Relaxed structures: R-3 ZnSnF6(01-12) on F-43m BN(110)

2 cells of ZnSnF6(01-12) on 6 of BN(110), with [2-1-10] along [1-10]; the film is strained by +2.1% and −1.3% in the plane and +0.2% along its normal. The learned potential PET-MAD placed the film on the substrate, for up to three pairs of terminations. DFT then relaxed up to 6 Å on each side of the interface, with the rest of the substrate held and the rest of the film rigid, and the same atoms of each slab alone.

The strained slab of R-3 ZnSnF6(01-12) alone (60 F, 10 Sn and 10 Zn atoms), relaxed in r2SCAN+rVV10:
80
Lattice="5.1061 0 0 0 10.8317 0 0 0 32" pbc="T T F"
F 3.238 2 6.74
F 3.238 7.417 6.74
F 4.962 0.163 8.035
F 4.962 5.579 8.036
F 0.483 2.872 8.093
F 0.483 8.289 8.092
Sn 3.944 1.819 8.487
Sn 3.944 7.235 8.487
Zn 1.348 4.503 8.737
Zn 1.347 9.919 8.737
F 2.366 0.725 9.046
F 2.367 6.14 9.048
F 3.018 3.496 9.072
F 3.017 8.912 9.071
F 4.573 1.62 10.368
F 4.572 7.034 10.368
F 0.578 4.315 10.544
F 0.578 9.731 10.544
F 2.249 2.432 11.781
F 2.949 5.114 11.785
F 2.249 7.848 11.781
F 2.949 10.53 11.785
Zn 3.911 1.392 12.276
Sn 1.349 4.096 12.341
Zn 3.911 6.808 12.276
Sn 1.349 9.512 12.341
F 4.836 3.087 12.848
F 4.836 8.503 12.848
F 0.448 0.354 12.859
F 0.448 5.77 12.859
F 2.084 3.872 14.143
F 2.084 9.288 14.143
F 3.172 1.158 14.182
F 3.172 6.574 14.182
F 0.415 1.949 15.476
F 4.81 4.68 15.463
F 0.415 7.364 15.476
F 4.81 10.096 15.463
Sn 3.904 0.933 16.009
Zn 1.351 3.641 16.009
Sn 3.904 6.348 16.009
Zn 1.351 9.057 16.009
F 2.283 5.337 16.539
F 2.283 10.753 16.539
F 3.001 2.604 16.55
F 3.001 8.02 16.55
F 4.637 0.707 17.834
F 4.637 6.122 17.834
F 0.619 3.409 17.873
F 0.619 8.825 17.873
F 2.257 1.515 19.154
F 2.968 4.199 19.167
F 2.257 6.931 19.154
F 2.968 9.615 19.167
Zn 3.904 0.476 19.7
Sn 1.351 3.183 19.7
Zn 3.904 5.892 19.7
Sn 1.351 8.599 19.7
F 4.851 2.164 20.241
F 0.45 4.853 20.243
F 4.851 7.58 20.241
F 0.45 10.269 20.243
F 2.125 2.959 21.494
F 2.125 8.375 21.494
F 3.244 0.24 21.635
F 3.244 5.656 21.635
F 4.803 3.778 22.931
F 4.803 9.194 22.931
F 0.349 1.144 22.956
F 0.349 6.56 22.956
Zn 1.354 2.779 23.311
Zn 1.354 8.194 23.311
Sn 3.874 0.045 23.515
Sn 3.874 5.461 23.515
F 2.228 4.406 23.939
F 2.228 9.822 23.939
F 2.858 1.702 23.986
F 2.858 7.118 23.986
F 4.588 5.28 25.267
F 4.588 10.696 25.267
